Relaxed structures: Fm-3m NaCl(100) on R-3m CdCN2(01-12)

6 cells of NaCl(100) on 5 of CdCN2(01-12), with [01-3] along [4-3-11]; the film is strained by +0.6% and +0.1% in the plane and +0.1% along its normal. The learned potential PET-MAD placed the film on the substrate, for up to three pairs of terminations. DFT then relaxed up to 6 Å on each side of the interface, with the rest of the substrate held and the rest of the film rigid, and the same atoms of each slab alone.

The interface (35 C, 35 Cd, 42 Cl, 70 N and 42 Na atoms), relaxed in r2SCAN+rVV10:
224
Lattice="-7.0657 5.2726 0 -3.5329 -10.5452 0 0 0 50.4" pbc="T T F"
N -5.296 -8.666 6.726
N -8.829 -3.394 6.726
N -5.296 -3.394 6.726
N -1.763 -3.394 6.726
N -5.296 1.879 6.726
C -8.829 -4.569 7.038
C -5.296 -4.569 7.038
C -1.764 -4.569 7.038
C -5.296 0.704 7.038
C -1.764 0.704 7.038
Cd -7.062 -7.275 7.125
Cd -3.53 -7.275 7.125
Cd -7.062 -2.002 7.125
Cd -3.53 -2.002 7.125
Cd -7.062 3.27 7.125
N -8.83 -5.762 7.375
N -5.297 -5.762 7.375
N -8.83 -0.49 7.375
N -5.297 -0.49 7.375
N -1.764 -0.49 7.375
N -7.067 -7.413 9.477
N -3.534 -7.413 9.477
N -7.067 -2.14 9.477
N -3.534 -2.14 9.477
N -7.067 3.132 9.477
Cd -8.833 -5.924 9.814
Cd -5.3 -5.924 9.814
Cd -8.833 -0.651 9.814
Cd -5.3 -0.651 9.814
Cd -1.768 -0.651 9.814
C -3.533 -8.567 9.885
C -7.066 -3.294 9.885
C -3.533 -3.294 9.885
C -7.066 1.979 9.885
C -3.533 1.978 9.885
N -3.532 -9.723 10.292
N -7.065 -4.451 10.292
N -3.532 -4.451 10.292
N -7.065 0.822 10.292
N -3.532 0.822 10.292
N -8.832 -6.237 12.175
N -5.299 -6.237 12.175
N -8.832 -0.964 12.175
N -5.299 -0.964 12.175
N -1.766 -0.964 12.175
Cd -3.533 -10.007 12.651
C -5.299 -7.371 12.651
Cd -7.066 -4.734 12.651
Cd -3.533 -4.734 12.651
C -8.832 -2.098 12.651
C -5.299 -2.098 12.651
C -1.766 -2.098 12.651
Cd -7.066 0.538 12.651
Cd -3.533 0.538 12.651
C -5.299 3.175 12.651
N -5.299 -8.505 13.127
N -8.832 -3.232 13.127
N -5.299 -3.232 13.127
N -1.766 -3.232 13.127
N -5.299 2.04 13.127
N -3.533 -10.325 14.996
N -7.066 -5.053 14.996
N -3.533 -5.053 14.996
N -7.066 0.22 14.996
N -3.533 0.22 14.996
Cd -5.299 -8.823 15.472
C -7.066 -6.187 15.472
C -3.533 -6.187 15.472
Cd -8.832 -3.551 15.472
Cd -5.299 -3.551 15.472
Cd -1.766 -3.551 15.472
C -7.066 -0.915 15.472
C -3.533 -0.914 15.472
Cd -5.299 1.722 15.472
C -7.066 4.358 15.472
N -7.066 -7.321 15.948
N -3.533 -7.321 15.948
N -7.066 -2.049 15.948
N -3.533 -2.049 15.948
N -7.066 3.224 15.948
N -5.299 -9.142 17.818
N -8.832 -3.869 17.818
N -5.299 -3.869 17.818
N -1.766 -3.869 17.818
N -5.299 1.403 17.818
Cd -7.066 -7.64 18.293
Cd -3.533 -7.64 18.293
C -8.832 -5.003 18.293
C -5.299 -5.003 18.293
C -1.766 -5.003 18.293
Cd -7.066 -2.367 18.293
Cd -3.533 -2.367 18.293
C -5.299 0.269 18.293
C -1.766 0.269 18.293
Cd -7.066 2.905 18.293
N -8.832 -6.138 18.769
N -5.299 -6.138 18.769
N -8.832 -0.865 18.769
N -5.299 -0.865 18.769
N -1.766 -0.865 18.769
N -3.532 -7.937 20.64
N -3.544 2.589 20.644
N -7.018 -2.635 20.662
N -3.559 -2.629 20.679
N -7.073 2.6 20.656
C -7.036 -3.802 21.045
C -3.553 -3.802 21.043
C -3.541 -9.076 21.099
Cd -5.31 -6.479 21.101
Cd -8.853 -6.436 21.095
Cd -8.809 -1.167 21.079
Cd -5.291 -1.131 21.133
C -7.053 1.458 21.108
C -3.543 1.457 21.113
Cd -1.765 -1.175 21.156
N -7.061 -4.964 21.431
N -3.539 -4.973 21.4
N -3.548 -10.21 21.565
N -7.042 0.318 21.562
N -3.538 0.324 21.59
N -8.865 -1.372 23.427
N -8.777 -6.577 23.463
N -1.738 -1.407 23.536
N -5.333 -6.75 23.551
Cd -3.559 -5.201 23.717
Cd -7.057 -5.095 23.766
C -5.326 2.782 23.831
Cd -10.544 -5.164 23.922
N -5.268 -3.748 23.862
C -1.818 -2.584 23.911
C -8.818 -2.526 23.867
C -5.26 -2.533 23.871
N -5.269 -1.294 23.853
Cd -3.533 0.176 23.933
C -5.294 -7.905 23.985
Cd -7.128 0.128 23.953
N -5.407 1.626 24.183
N -8.765 -3.655 24.325
N -1.884 -3.745 24.289
N -5.263 -9.053 24.419
Cl -7.553 -0.31 26.741
Cl -9.5 -5.616 26.79
Na -8.536 -2.99 26.791
Na -6.725 2.328 26.837
Cl -3.987 -7.072 26.909
Na -1.455 0.833 26.924
Na -3.116 -4.44 26.97
Cl -5.911 -3.851 27.021
Cl -2.333 -1.835 27
Na -4.98 -1.21 26.978
Na -6.707 -6.479 27.084
Cl -4.073 1.471 27.059
Na -4.059 -7.219 29.701
Na -9.416 -5.523 29.678
Cl -3.17 -4.592 29.731
Na -5.867 -3.767 29.74
Cl -8.516 -2.885 29.673
Na -2.308 -1.936 29.725
Cl -4.998 -1.134 29.749
Na -7.622 -0.258 29.693
Cl -1.413 0.698 29.733
Cl -6.752 2.38 29.689
Cl -6.759 -6.401 29.772
Na -4.099 1.494 29.761
Cl -4.09 -7.261 32.507
Na -6.74 -6.382 32.507
Cl -9.389 -5.503 32.507
Na -3.207 -4.625 32.507
Cl -5.857 -3.746 32.507
Na -8.506 -2.867 32.507
Cl -2.324 -1.988 32.507
Na -4.973 -1.11 32.507
Cl -7.623 -0.231 32.507
Na -1.441 0.648 32.507
Cl -4.09 1.527 32.507
Na -6.74 2.405 32.507
Na -4.09 -7.261 35.285
Cl -6.74 -6.382 35.285
Na -9.389 -5.503 35.285
Cl -3.207 -4.625 35.285
Na -5.857 -3.746 35.285
Cl -8.506 -2.867 35.285
Na -2.324 -1.988 35.285
Cl -4.973 -1.11 35.285
Na -7.623 -0.231 35.285
Cl -1.441 0.648 35.285
Na -4.09 1.527 35.285
Cl -6.74 2.405 35.285
Cl -4.09 -7.261 38.064
Na -6.74 -6.382 38.064
Cl -9.389 -5.503 38.064
Na -3.207 -4.625 38.064
Cl -5.857 -3.746 38.064
Na -8.506 -2.867 38.064
Cl -2.324 -1.988 38.064
Na -4.973 -1.11 38.064
Cl -7.623 -0.231 38.064
Na -1.441 0.648 38.064
Cl -4.09 1.527 38.064
Na -6.74 2.405 38.064
Cl -6.737 -6.383 40.83
Cl -3.205 -4.625 40.83
Cl -8.504 -2.868 40.83
Cl -4.971 -1.11 40.83
Cl -1.438 0.648 40.83
Cl -6.737 2.405 40.83
Na -4.077 -7.256 40.86
Na -9.377 -5.498 40.86
Na -5.844 -3.741 40.86
Na -2.311 -1.983 40.86
Na -7.61 -0.225 40.86
Na -4.077 1.532 40.86
Na -6.734 -6.382 43.566
Na -3.201 -4.625 43.566
Na -8.501 -2.867 43.566
Na -4.968 -1.11 43.566
Na -1.435 0.648 43.566
Na -6.734 2.405 43.566
Cl -4.086 -7.263 43.672
Cl -9.385 -5.505 43.672
Cl -5.853 -3.748 43.672
Cl -2.32 -1.99 43.672
Cl -7.619 -0.233 43.672
Cl -4.086 1.525 43.672

The strained slab of Fm-3m NaCl(100) alone (42 Cl and 42 Na atoms), relaxed in r2SCAN+rVV10:
84
Lattice="-7.0657 5.2726 0 -3.5329 -10.5452 0 0 0 30.24" pbc="T T F"
Cl -4.086 -7.264 6.74
Cl -9.386 -5.505 6.744
Cl -5.853 -3.748 6.736
Cl -2.318 -1.99 6.736
Cl -7.62 -0.234 6.743
Cl -4.086 1.524 6.735
Na -6.731 -6.389 6.847
Na -3.198 -4.621 6.846
Na -4.967 -1.116 6.845
Na -1.437 0.652 6.847
Na -6.734 2.404 6.847
Na -8.5 -2.87 6.851
Na -4.084 -7.262 9.541
Na -9.39 -5.505 9.54
Na -5.857 -3.746 9.539
Na -2.32 -1.99 9.537
Na -7.621 -0.232 9.54
Na -4.09 1.526 9.541
Cl -6.739 -6.384 9.576
Cl -3.21 -4.626 9.575
Cl -8.506 -2.869 9.578
Cl -4.971 -1.11 9.574
Cl -1.443 0.645 9.575
Cl -6.74 2.404 9.575
Cl -4.093 -7.26 12.34
Na -6.742 -6.381 12.34
Cl -9.392 -5.503 12.34
Na -3.209 -4.624 12.34
Cl -5.859 -3.745 12.34
Na -8.509 -2.866 12.34
Cl -2.326 -1.988 12.34
Na -4.976 -1.109 12.34
Cl -7.625 -0.23 12.34
Na -1.443 0.649 12.34
Cl -4.093 1.527 12.34
Na -6.742 2.406 12.34
Na -4.093 -7.26 15.119
Cl -6.742 -6.381 15.119
Na -9.392 -5.503 15.119
Cl -3.209 -4.624 15.119
Na -5.859 -3.745 15.119
Cl -8.509 -2.866 15.119
Na -2.326 -1.988 15.119
Cl -4.976 -1.109 15.119
Na -7.625 -0.23 15.119
Cl -1.443 0.649 15.119
Na -4.093 1.527 15.119
Cl -6.742 2.406 15.119
Cl -4.093 -7.26 17.898
Na -6.742 -6.381 17.898
Cl -9.392 -5.503 17.898
Na -3.209 -4.624 17.898
Cl -5.859 -3.745 17.898
Na -8.509 -2.866 17.898
Cl -2.326 -1.988 17.898
Na -4.976 -1.109 17.898
Cl -7.625 -0.23 17.898
Na -1.443 0.649 17.898
Cl -4.093 1.527 17.898
Na -6.742 2.406 17.898
Na -4.08 -7.255 20.693
Cl -6.74 -6.382 20.664
Na -9.379 -5.497 20.693
Cl -3.207 -4.624 20.664
Na -5.846 -3.74 20.693
Cl -8.506 -2.867 20.664
Na -2.313 -1.982 20.693
Cl -4.973 -1.109 20.664
Na -7.613 -0.225 20.693
Cl -1.441 0.648 20.664
Na -4.08 1.533 20.693
Cl -6.74 2.406 20.664
Na -6.737 -6.381 23.4
Na -3.204 -4.624 23.4
Na -8.503 -2.866 23.4
Na -4.97 -1.109 23.4
Na -1.437 0.649 23.4
Na -6.737 2.406 23.4
Cl -4.089 -7.262 23.506
Cl -9.388 -5.505 23.506
Cl -5.855 -3.747 23.506
Cl -2.322 -1.989 23.506
Cl -7.621 -0.232 23.506
Cl -4.089 1.526 23.506
